Relaxed structures from a DFT study of a C dangling bond (backed by three Si) near the interface of SiO2 on the polar faces of 4H-SiC (model 3)

They can include metastable forms and reference structures, such as a clean host or a free molecule. Learned potentials proposed many of the starting structures, and made any amorphous part.

A reaction's end (C91H8O62Si119), relaxed in r2SCAN:
280
Lattice="11.0972 0 0 -0.4268 11.089 0 -0.2774 0.1456 26.3739" pbc="T T T"
H 8.721 6.458 0.026
C 4.132 4.5 0.59
C 9.432 5.831 0.608
C 3.271 7.481 0.577
C 0.038 0.048 0.737
C 8.03 0.793 0.666
C 5.027 1.526 0.689
C 1.962 2.184 0.744
C 10.136 2.992 0.729
C 7.128 3.767 0.665
C 1.169 5.216 0.745
C 6.298 6.713 0.74
C 5.51 9.643 0.663
C 0.337 8.183 0.771
C 8.506 8.99 0.808
C 2.417 10.412 0.829
Si 3.723 2.761 1.222
Si 9.772 1.249 1.27
Si 6.729 2.032 1.301
Si 0.732 3.492 1.334
Si 8.829 4.189 1.31
Si 5.862 5.035 1.27
Si 2.884 5.738 1.255
Si 5.036 7.912 1.26
Si 4.193 10.881 1.269
Si -0.063 6.475 1.353
Si 7.813 7.332 1.371
Si 2.042 8.659 1.362
Si 10.231 9.447 1.395
Si 7.155 10.202 1.365
Si 1.628 0.543 1.61
C 9.729 1.272 3.194
C 6.725 2.02 3.191
C 3.722 2.76 3.155
C 0.748 3.497 3.223
C 8.854 4.238 3.196
C 5.855 4.971 3.185
C 2.888 5.729 3.17
C -0.099 6.459 3.228
C 8.041 7.206 3.21
C 4.998 7.947 3.19
C 2.037 8.666 3.25
C 7.162 10.162 3.236
C 4.167 10.888 3.189
C 10.177 9.426 3.27
C 1.614 0.543 3.4
Si 6.296 0.298 3.843
Si 8.436 2.504 3.828
Si 5.435 3.258 3.811
Si 2.463 4.001 3.82
Si 10.566 4.734 3.846
Si 7.565 5.464 3.821
Si 4.589 6.216 3.82
Si 6.706 8.433 3.84
Si 3.345 1.049 3.875
Si 0.312 1.79 3.9
Si 1.617 6.943 3.859
Si 9.737 7.699 3.869
Si 3.743 9.168 3.854
Si 0.769 9.886 3.935
Si 8.877 10.65 3.867
C 6.301 0.292 5.736
C 8.437 2.511 5.726
C 5.442 3.252 5.715
C 2.463 3.999 5.726
C 10.572 4.739 5.741
C 7.58 5.474 5.72
C 4.587 6.215 5.722
C 6.725 8.423 5.732
C 3.329 1.044 5.764
C 0.321 1.786 5.779
C 1.611 6.949 5.753
C 9.723 7.694 5.759
C 3.738 9.174 5.753
C 0.761 9.9 5.809
C 8.87 10.645 5.758
Si 6.723 2.021 6.346
Si 8.864 4.243 6.349
Si 5.866 4.982 6.341
Si 1.612 0.552 6.4
Si 9.714 1.284 6.379
Si 3.743 2.772 6.365
Si 0.759 3.513 6.378
Si 2.889 5.719 6.369
Si -0.093 6.463 6.383
Si 8.011 7.196 6.36
Si 5.012 7.933 6.364
Si 2.042 8.669 6.405
Si 10.145 9.414 6.408
Si 7.157 10.147 6.365
Si 4.171 10.893 6.38
C 6.723 2.017 8.229
C 3.734 2.771 8.248
C 8.873 4.247 8.232
C 5.865 4.984 8.23
C 8.015 7.201 8.245
C 1.606 0.553 8.294
C 9.717 1.278 8.255
C 0.762 3.513 8.269
C 2.884 5.723 8.261
C -0.089 6.473 8.274
C 5.012 7.932 8.255
C 2.036 8.673 8.295
C 10.146 9.418 8.299
C 7.158 10.138 8.253
C 4.164 10.891 8.262
Si 7.157 3.752 8.833
Si 10.99 0.056 8.929
Si 8.009 0.78 8.861
Si 5.005 1.536 8.871
Si 2.041 2.282 8.917
Si 10.147 3.002 8.873
Si 4.154 4.488 8.885
Si 1.182 5.238 8.911
Si 9.3 5.977 8.879
Si 6.309 6.71 8.866
Si 3.308 7.437 8.92
Si 0.33 8.194 8.944
Si 8.444 8.913 8.918
Si 5.446 9.656 8.883
Si 2.459 10.401 8.916
C 8.002 0.769 10.734
C 7.161 3.754 10.698
C 6.317 6.714 10.745
C -0.114 0.064 10.841
C 4.994 1.535 10.755
C 2.044 2.289 10.826
C 10.148 2.993 10.753
C 4.146 4.49 10.78
C 1.176 5.242 10.812
C 9.317 5.983 10.765
C 3.299 7.433 10.831
C 8.454 8.905 10.833
C 5.443 9.65 10.769
C 2.455 10.406 10.811
C 0.336 8.21 10.866
Si 6.722 2.022 11.285
Si 8.879 4.246 11.312
Si 5.874 4.985 11.309
Si 1.606 0.56 11.441
Si 9.666 1.293 11.428
Si 0.739 3.516 11.414
Si 8.023 7.159 11.438
Si 5.023 7.919 11.393
Si 7.154 10.138 11.39
Si 4.171 10.892 11.393
Si 3.76 2.78 11.468
Si 2.872 5.703 11.476
Si -0.087 6.479 11.466
Si 2.049 8.697 11.494
Si 10.149 9.438 11.517
C 6.716 2.002 13.096
C 8.905 4.259 13.135
C 5.856 4.991 13.126
C 1.606 0.593 13.325
C 0.708 3.523 13.295
C 5.028 7.886 13.268
C 7.14 10.115 13.266
C 4.191 10.888 13.277
C 9.613 1.304 13.354
C 3.792 2.786 13.45
C 2.865 5.681 13.438
C -0.063 6.491 13.387
C 8.027 7.115 13.367
C 2.081 8.726 13.43
C 10.154 9.465 13.483
Si 6.323 0.339 13.777
Si 0.239 1.8 13.846
Si 3.361 1.029 13.92
Si 8.284 2.658 13.864
Si 5.647 3.305 13.894
Si 10.512 4.763 13.891
Si 7.536 5.27 13.886
Si 4.633 6.145 13.868
Si 6.74 8.357 13.85
Si 2.388 3.919 14.046
Si 1.65 7.001 14.039
Si 9.715 7.688 14.021
Si 3.854 9.167 13.967
Si 8.778 10.666 14.004
Si 0.807 9.998 14.072
C 7.164 3.733 15.114
O 6.445 0.562 15.394
O 3.424 0.85 15.544
O 0.091 1.87 15.459
O 10.206 4.828 15.522
O 4.854 5.947 15.48
H 9.701 7.655 15.504
O 6.701 8.259 15.477
O 4.223 9.152 15.6
O 8.456 10.685 15.639
O 2.049 3.642 15.68
O 1.773 7.202 15.677
O 1.016 10.247 15.718
H 7.169 3.728 16.199
Si 1.014 2.65 16.527
Si 5.544 8.753 16.5
Si 7.107 11.11 16.46
Si 2.402 0.171 16.599
Si 10.509 4.883 17.109
Si 4.707 6.052 17.078
Si 1.862 6.758 17.232
O 1.706 1.449 17.343
O 6.295 9.958 17.286
O 7.91 1.207 17.473
O 0.003 3.43 17.52
O 0.584 5.877 17.503
O 3.173 5.868 17.492
O 5.201 7.541 17.514
O 5.515 4.872 17.804
O 2.732 10.532 17.812
O 9.318 5.488 18.032
O 1.83 7.855 18.419
Si 7.603 1.674 18.968
O 7.037 3.186 19.014
Si 5.724 4.108 19.211
O 10.509 7.646 19.425
Si 2.587 10.531 19.426
Si 9.626 6.267 19.451
O 4.465 3.177 19.624
O 6.532 0.686 19.695
Si 0.91 8.221 19.717
O 8.996 1.625 19.794
O 1.158 9.833 19.831
O 3.836 9.614 19.922
O 8.177 6.676 20.018
O 3.07 0.938 20.06
O 5.978 5.22 20.355
O 10.422 5.17 20.362
O 5.885 7.876 20.52
Si 3.844 2.185 20.759
Si 6.773 6.556 20.799
Si 4.777 8.935 21.05
O 1.356 7.628 21.168
Si 6.275 0.607 21.308
Si 9.046 1.705 21.402
O 5.025 1.555 21.676
O 2.91 3.052 21.744
Si 10.355 4.503 21.833
O 5.576 10.167 21.76
O 9.4 3.203 21.852
O 10.122 0.669 22.007
O 7.599 1.24 21.993
O 2.777 5.699 22.095
O 3.812 8.125 22.051
Si 2.461 7.278 22.303
O 7.113 6.392 22.378
O 0.687 4.135 22.461
Si 2.293 4.25 22.63
O 9.657 5.595 22.781
O 8.765 9.621 23.255
Si 8.258 6.002 23.438
Si 9.501 11.055 23.442
O 1.998 7.613 23.857
O -0.125 11.027 24.108
O 2.717 4.172 24.206
O 8.648 7.275 24.344
O 6.431 8.653 24.426
Si 8.033 8.741 24.402
O 9.019 0.816 24.464
O 7.808 4.883 24.483
O 5.29 4.144 24.586
O 7.141 2.433 24.666
O 4.05 6.404 24.715
O 3.944 9.12 24.685
O 5.935 11.118 24.672
Si 3.166 7.731 25.041
Si 3.928 4.833 25.095
Si 7.58 0.991 25.184
Si 6.76 3.888 25.185
Si 5.381 9.666 25.174
Si 0.825 0.396 25.554
O 1.358 1.972 25.697
O 8.485 9.441 25.787
O 1.747 10.553 25.779
H 4.76 1.655 25.964
H 9.884 3.155 26.003
H 0.848 5.356 26.019
H 9.564 5.619 26.027
H 0.066 8.342 26.047

A reaction's end (C91H8O62Si119), relaxed in r2SCAN:
280
Lattice="11.0972 0 0 -0.4268 11.089 0 -0.2774 0.1456 26.3739" pbc="T T T"
H 7.076 4.944 0.279
C 7.189 3.826 0.58
C 4.106 4.495 0.598
C 3.268 7.484 0.58
C 0.031 0.048 0.738
C 8.021 0.817 0.657
C 5.026 1.54 0.679
C 1.958 2.18 0.744
C 10.149 3.003 0.719
C 1.143 5.223 0.74
C 5.508 9.639 0.667
C 9.295 5.975 0.789
C 6.303 6.688 0.777
C 0.331 8.178 0.784
C 8.493 8.979 0.814
C 2.415 10.414 0.83
Si 3.706 2.752 1.232
Si 9.773 1.261 1.266
Si 6.716 2.039 1.293
Si 0.737 3.498 1.333
Si 8.915 4.248 1.324
Si 2.847 5.754 1.257
Si 7.967 7.189 1.324
Si 5.046 7.905 1.266
Si 4.193 10.878 1.268
Si 5.729 5.097 1.364
Si -0.112 6.467 1.365
Si 2.031 8.659 1.365
Si 10.215 9.439 1.396
Si 7.162 10.185 1.362
Si 1.619 0.54 1.611
C 9.725 1.277 3.191
C 6.723 2.041 3.174
C 3.714 2.76 3.16
C 0.744 3.5 3.225
C 8.852 4.238 3.205
C 5.843 4.962 3.22
C 2.879 5.733 3.173
C -0.1 6.464 3.248
C 8.02 7.222 3.232
C 4.998 7.949 3.195
C 7.16 10.168 3.233
C 4.165 10.894 3.186
C 2.035 8.67 3.255
C 10.17 9.427 3.276
C 1.608 0.543 3.402
Si 6.296 0.301 3.834
Si 8.439 2.512 3.829
Si 5.422 3.25 3.828
Si 2.455 4.005 3.825
Si 7.572 5.486 3.83
Si 4.574 6.231 3.838
Si 6.715 8.429 3.84
Si 3.337 1.046 3.878
Si 0.307 1.793 3.901
Si 10.566 4.742 3.858
Si 1.606 6.949 3.867
Si 9.718 7.698 3.877
Si 3.741 9.17 3.854
Si 0.761 9.885 3.938
Si 8.874 10.652 3.866
C 6.298 0.299 5.73
C 8.432 2.513 5.728
C 5.437 3.25 5.724
C 2.46 4.001 5.73
C 7.575 5.474 5.729
C 4.583 6.218 5.732
C 6.718 8.43 5.739
C 3.324 1.046 5.766
C 0.317 1.789 5.781
C 10.569 4.741 5.751
C 1.609 6.952 5.761
C 9.719 7.697 5.77
C 3.735 9.178 5.754
C 0.757 9.902 5.813
C 8.866 10.648 5.759
Si 5.863 4.983 6.348
Si 1.607 0.553 6.402
Si 9.709 1.284 6.38
Si 6.721 2.021 6.351
Si 3.736 2.772 6.371
Si 0.755 3.514 6.384
Si 8.86 4.244 6.355
Si 2.884 5.722 6.377
Si -0.098 6.468 6.389
Si 8.005 7.202 6.364
Si 5.011 7.941 6.37
Si 2.038 8.672 6.409
Si 10.141 9.416 6.411
Si 7.153 10.15 6.366
Si 4.168 10.896 6.38
C 6.72 2.018 8.233
C 8.869 4.248 8.237
C 5.861 4.985 8.235
C 1.603 0.554 8.297
C 9.714 1.281 8.257
C 3.731 2.772 8.252
C 0.76 3.514 8.273
C 2.881 5.724 8.268
C -0.092 6.475 8.28
C 8.011 7.203 8.251
C 5.008 7.934 8.26
C 2.033 8.675 8.299
C 10.143 9.421 8.303
C 7.154 10.142 8.256
C 4.162 10.893 8.263
Si 7.154 3.753 8.837
Si 10.987 0.058 8.932
Si 8.007 0.782 8.865
Si 5.002 1.537 8.874
Si 2.038 2.283 8.921
Si 10.144 3.004 8.876
Si 4.151 4.489 8.89
Si 1.178 5.239 8.915
Si 9.297 5.98 8.883
Si 6.306 6.713 8.87
Si 3.305 7.439 8.924
Si 0.327 8.197 8.947
Si 8.441 8.916 8.921
Si 5.443 9.658 8.886
Si 2.456 10.403 8.918
C 8 0.77 10.738
C 7.159 3.755 10.701
C 6.315 6.715 10.749
C 10.981 0.066 10.844
C 4.992 1.536 10.758
C 2.042 2.289 10.829
C 10.146 2.994 10.756
C 4.144 4.49 10.784
C 1.174 5.242 10.816
C 9.315 5.984 10.769
C 3.296 7.434 10.835
C 8.452 8.906 10.836
C 5.441 9.651 10.772
C 2.453 10.408 10.813
C 0.334 8.211 10.869
Si 6.72 2.022 11.289
Si 8.877 4.247 11.314
Si 5.872 4.986 11.313
Si 1.604 0.56 11.444
Si 9.665 1.294 11.431
Si 0.737 3.517 11.416
Si 8.021 7.16 11.441
Si 5.021 7.92 11.396
Si 7.152 10.139 11.393
Si 4.169 10.893 11.396
Si 3.758 2.78 11.472
Si 2.87 5.703 11.479
Si -0.089 6.48 11.468
Si 2.047 8.699 11.497
Si 10.146 9.439 11.52
C 6.714 2.002 13.1
C 8.903 4.259 13.136
C 5.855 4.991 13.129
C 1.605 0.593 13.327
C 0.708 3.522 13.297
C 5.027 7.887 13.27
C 7.138 10.115 13.268
C 4.189 10.888 13.28
C 9.612 1.304 13.357
C 2.864 5.681 13.441
C -0.064 6.492 13.388
C 8.026 7.115 13.37
C 2.079 8.727 13.434
C 3.79 2.786 13.454
C 10.153 9.465 13.485
Si 6.322 0.339 13.78
Si 0.238 1.799 13.848
Si 3.36 1.029 13.924
Si 8.282 2.659 13.866
Si 5.646 3.306 13.897
Si 10.512 4.763 13.889
Si 7.535 5.27 13.889
Si 4.631 6.145 13.869
Si 6.739 8.358 13.852
Si 2.387 3.919 14.048
Si 1.65 7.001 14.041
Si 9.714 7.688 14.023
Si 3.853 9.167 13.97
Si 8.776 10.666 14.005
Si 0.805 9.998 14.074
C 7.164 3.734 15.116
O 6.444 0.56 15.397
O 3.422 0.849 15.548
O 0.091 1.867 15.461
O 10.208 4.825 15.519
O 4.853 5.946 15.481
H 9.701 7.654 15.506
O 6.7 8.258 15.479
O 4.222 9.15 15.604
O 8.456 10.681 15.641
O 2.048 3.64 15.683
O 1.775 7.2 15.678
O 1.013 10.247 15.721
H 7.171 3.729 16.202
Si 1.013 2.648 16.529
Si 5.544 8.751 16.503
Si 7.108 11.107 16.461
Si 2.4 0.17 16.601
Si 10.51 4.881 17.104
Si 4.708 6.048 17.078
Si 1.864 6.753 17.232
O 1.705 1.448 17.347
O 6.295 9.956 17.289
O 7.915 1.205 17.47
O -0.001 3.429 17.52
O 0.585 5.873 17.502
O 3.174 5.863 17.494
O 5.202 7.537 17.515
O 5.516 4.864 17.8
O 2.728 10.529 17.815
O 9.314 5.493 18.014
O 1.833 7.851 18.418
Si 7.612 1.671 18.966
O 7.046 3.183 19.012
Si 5.729 4.1 19.206
Si 9.631 6.256 19.439
O 10.514 7.636 19.429
Si 2.588 10.525 19.429
O 4.474 3.164 19.622
O 6.539 0.682 19.691
Si 0.916 8.211 19.719
O 9.006 1.617 19.79
O 1.163 9.823 19.839
O 3.841 9.611 19.919
O 8.183 6.662 20.012
O 3.072 0.932 20.067
O 10.433 5.139 20.322
O 5.978 5.214 20.349
O 5.887 7.871 20.504
Si 3.854 2.176 20.76
Si 6.775 6.551 20.785
Si 4.784 8.93 21.043
O 1.366 7.61 21.165
Si 6.286 0.598 21.303
Si 9.061 1.689 21.398
O 5.036 1.545 21.676
O 2.929 3.047 21.75
Si 10.373 4.492 21.802
O 5.588 10.157 21.753
O 9.427 3.185 21.851
O 10.124 0.64 22.004
O 7.61 1.234 21.987
O 3.82 8.123 22.047
O 2.802 5.694 22.102
Si 2.472 7.272 22.302
O 0.703 4.139 22.444
O 7.111 6.391 22.365
Si 2.305 4.247 22.628
O 9.671 5.608 22.717
O 8.757 9.601 23.26
Si 8.28 5.992 23.395
Si 9.503 11.029 23.441
O 2.002 7.607 23.854
O -0.123 11.011 24.108
O 2.718 4.166 24.211
O 8.661 7.241 24.327
O 7.837 4.81 24.383
Si 8.046 8.707 24.417
O 9.031 0.809 24.461
O 6.442 8.597 24.464
O 7.091 2.358 24.602
O 5.285 4.143 24.578
O 4.048 6.401 24.724
O 3.951 9.106 24.683
O 5.961 11.063 24.663
Si 3.16 7.728 25.046
Si 6.775 3.828 25.062
Si 3.923 4.834 25.097
Si 7.588 0.949 25.174
Si 5.391 9.627 25.184
Si 0.82 0.387 25.556
O 1.359 1.964 25.699
O 8.508 9.429 25.782
O 1.745 10.547 25.781
H 4.744 1.66 25.954
H 9.904 3.182 25.994
H 0.813 5.364 26.014
H 9.059 6.135 26.074
H 0.052 8.33 26.06

A reaction's end (C91H8O62Si119), relaxed in r2SCAN:
280
Lattice="11.0972 0 0 -0.4268 11.089 0 -0.2774 0.1456 26.3739" pbc="T T T"
H 6.002 8.61 0.38
C 4.123 4.488 0.592
C 3.258 7.473 0.584
C 5.592 9.667 0.58
C 0.044 0.049 0.734
C 8.047 0.815 0.65
C 5.041 1.493 0.689
C 1.967 2.179 0.749
C 10.134 3.02 0.722
C 7.131 3.772 0.673
C 1.141 5.218 0.737
C 9.278 5.974 0.787
C 6.289 6.728 0.774
C 0.328 8.166 0.779
C 8.505 8.983 0.808
C 2.419 10.39 0.825
Si 3.726 2.745 1.226
Si 9.785 1.274 1.263
Si 6.743 2.04 1.301
Si 0.727 3.495 1.331
Si 8.843 4.249 1.314
Si 5.863 5.033 1.267
Si 2.853 5.71 1.256
Si 7.967 7.19 1.319
Si 4.179 10.858 1.278
Si -0.125 6.453 1.36
Si 4.951 7.748 1.375
Si 2.016 8.645 1.373
Si 10.225 9.439 1.391
Si 7.23 10.228 1.364
Si 1.629 0.538 1.612
C 9.73 1.274 3.19
C 6.727 2.018 3.191
C 3.725 2.753 3.157
C 0.746 3.494 3.224
C 8.852 4.235 3.21
C 5.854 4.969 3.19
C 2.881 5.722 3.172
C -0.102 6.456 3.245
C 8.021 7.217 3.229
C 4.984 7.949 3.227
C 7.162 10.165 3.228
C 4.173 10.871 3.184
C 2.031 8.661 3.257
C 10.172 9.422 3.272
C 1.614 0.536 3.401
Si 6.302 0.298 3.842
Si 8.439 2.509 3.83
Si 5.439 3.255 3.814
Si 2.458 3.992 3.823
Si 7.569 5.476 3.829
Si 4.582 6.194 3.84
Si 6.727 8.425 3.839
Si 3.344 1.044 3.875
Si 0.311 1.789 3.9
Si 10.561 4.733 3.855
Si 1.604 6.936 3.867
Si 9.719 7.691 3.875
Si 3.725 9.167 3.873
Si 0.759 9.881 3.94
Si 8.881 10.651 3.867
C 6.298 0.29 5.736
C 8.435 2.508 5.731
C 5.441 3.25 5.718
C 2.462 3.995 5.729
C 7.576 5.472 5.731
C 4.584 6.211 5.733
C 6.718 8.427 5.736
C 3.329 1.04 5.763
C 0.319 1.783 5.781
C 10.571 4.736 5.751
C 1.61 6.946 5.761
C 9.72 7.693 5.769
C 3.732 9.174 5.763
C 0.757 9.897 5.814
C 8.867 10.644 5.759
Si 6.722 2.019 6.349
Si 5.867 4.978 6.349
Si 1.609 0.549 6.402
Si 9.711 1.282 6.381
Si 3.742 2.769 6.367
Si 0.756 3.51 6.383
Si 8.861 4.241 6.355
Si 2.884 5.716 6.377
Si -0.098 6.461 6.389
Si 8.006 7.197 6.364
Si 5.011 7.934 6.371
Si 2.035 8.666 6.413
Si 10.14 9.411 6.412
Si 7.154 10.145 6.368
Si 4.169 10.892 6.385
C 6.72 2.015 8.232
C 8.87 4.245 8.238
C 5.861 4.982 8.237
C 1.604 0.551 8.296
C 9.715 1.277 8.258
C 3.732 2.769 8.25
C 0.76 3.51 8.274
C 2.881 5.72 8.268
C -0.092 6.472 8.28
C 8.011 7.2 8.251
C 5.008 7.931 8.26
C 2.032 8.671 8.301
C 10.143 9.417 8.303
C 7.155 10.138 8.257
C 4.161 10.89 8.266
Si 7.154 3.75 8.838
Si 10.987 0.055 8.932
Si 8.007 0.779 8.865
Si 5.003 1.534 8.875
Si 2.039 2.28 8.92
Si 10.145 3.001 8.877
Si 4.151 4.486 8.89
Si 1.178 5.236 8.916
Si 9.297 5.977 8.883
Si 6.306 6.709 8.871
Si 3.304 7.435 8.925
Si 0.326 8.193 8.949
Si 8.441 8.913 8.922
Si 5.443 9.655 8.887
Si 2.456 10.399 8.92
C 8 0.768 10.738
C 7.158 3.753 10.703
C 10.98 0.064 10.844
C 4.992 1.534 10.759
C 2.041 2.287 10.83
C 10.145 2.992 10.757
C 4.143 4.488 10.784
C 1.173 5.241 10.817
C 9.314 5.982 10.77
C 6.314 6.714 10.75
C 3.296 7.432 10.836
C 8.451 8.904 10.838
C 5.44 9.649 10.773
C 2.452 10.405 10.815
C 0.332 8.209 10.87
Si 6.719 2.021 11.289
Si 8.877 4.246 11.316
Si 5.871 4.984 11.313
Si 1.603 0.559 11.445
Si 9.664 1.292 11.432
Si 0.736 3.515 11.418
Si 8.02 7.158 11.443
Si 5.02 7.919 11.397
Si 7.151 10.138 11.393
Si 4.168 10.891 11.396
Si 3.757 2.779 11.472
Si 2.869 5.702 11.48
Si -0.09 6.478 11.47
Si 2.046 8.697 11.498
Si 10.146 9.437 11.521
C 6.713 2.002 13.1
C 8.902 4.258 13.139
C 5.853 4.991 13.13
C 1.603 0.593 13.329
C 0.706 3.522 13.299
C 5.025 7.887 13.271
C 7.137 10.115 13.269
C 4.187 10.888 13.28
C 9.61 1.303 13.358
C 2.862 5.681 13.442
C -0.066 6.491 13.391
C 8.024 7.115 13.372
C 2.078 8.726 13.435
C 3.789 2.786 13.453
C 10.151 9.465 13.487
Si 6.319 0.338 13.779
Si 0.236 1.8 13.85
Si 3.358 1.03 13.923
Si 8.281 2.658 13.868
Si 5.645 3.305 13.898
Si 10.51 4.764 13.894
Si 7.533 5.27 13.89
Si 4.63 6.145 13.87
Si 6.737 8.357 13.853
Si 2.385 3.92 14.049
Si 1.648 7.001 14.043
Si 9.712 7.688 14.025
Si 3.851 9.167 13.97
Si 8.774 10.666 14.007
Si 0.804 9.998 14.076
C 7.161 3.733 15.117
O 6.438 0.559 15.396
O 3.421 0.854 15.547
O 0.088 1.871 15.463
O 10.207 4.831 15.526
O 4.85 5.95 15.482
H 9.699 7.654 15.508
O 6.699 8.261 15.48
O 4.22 9.152 15.604
O 8.452 10.686 15.643
O 2.047 3.643 15.684
O 1.772 7.202 15.681
O 1.013 10.249 15.723
H 7.167 3.727 16.203
Si 1.011 2.652 16.531
Si 5.542 8.754 16.504
Si 7.102 11.111 16.461
Si 2.399 0.174 16.6
Si 10.509 4.887 17.112
Si 4.706 6.054 17.079
Si 1.862 6.76 17.236
O 1.703 1.451 17.347
O 6.293 9.959 17.291
O 7.902 1.213 17.467
O 0 3.434 17.524
O 0.585 5.879 17.51
O 3.173 5.87 17.498
O 5.2 7.542 17.517
O 5.516 4.87 17.798
O 2.733 10.539 17.814
O 9.318 5.497 18.031
O 1.833 7.86 18.422
Si 7.602 1.679 18.963
O 7.039 3.191 19.018
Si 5.726 4.115 19.209
Si 9.628 6.279 19.448
O 10.511 7.659 19.425
Si 2.587 10.54 19.427
O 4.467 3.185 19.625
O 6.532 0.69 19.693
Si 0.912 8.231 19.718
O 8.999 1.624 19.781
O 1.159 9.843 19.831
O 3.835 9.62 19.921
O 8.179 6.689 20.012
O 3.076 0.946 20.066
O 5.977 5.235 20.344
O 10.427 5.185 20.358
O 5.888 7.892 20.51
Si 3.849 2.194 20.761
Si 6.774 6.569 20.79
Si 4.779 8.944 21.044
O 1.36 7.643 21.173
Si 6.281 0.617 21.306
Si 9.056 1.713 21.388
O 5.035 1.57 21.677
O 2.914 3.06 21.746
O 9.397 3.215 21.832
Si 10.353 4.513 21.826
O 5.567 10.178 21.765
O 10.15 0.697 21.993
O 7.615 1.236 21.986
O 2.779 5.708 22.094
O 3.82 8.132 22.052
Si 2.466 7.286 22.302
O 7.106 6.407 22.368
O 0.686 4.144 22.455
Si 2.291 4.259 22.628
O 9.646 5.596 22.774
O 8.799 9.649 23.233
Si 8.255 6.027 23.43
Si 9.533 11.079 23.425
O 2.016 7.621 23.862
O -0.096 11.047 24.096
O 2.714 4.183 24.204
O 8.663 7.31 24.304
O 6.451 8.728 24.356
Si 8.065 8.774 24.383
O 9.046 0.83 24.452
O 7.78 4.945 24.496
O 5.286 4.124 24.599
O 5.931 11.215 24.607
O 7.212 2.489 24.655
O 4.065 6.404 24.724
O 3.951 9.137 24.68
Si 3.185 7.731 25.04
Si 5.389 9.756 25.038
Si 3.929 4.827 25.099
Si 7.613 1.038 25.167
Si 6.769 3.919 25.198
Si 0.834 0.398 25.555
O 1.376 1.968 25.701
O 8.487 9.463 25.775
O 1.752 10.543 25.779
H 4.767 1.636 25.964
H 9.889 3.191 25.997
H 0.812 5.353 26.011
H 9.033 6.13 26.072
H 0.053 8.32 26.055
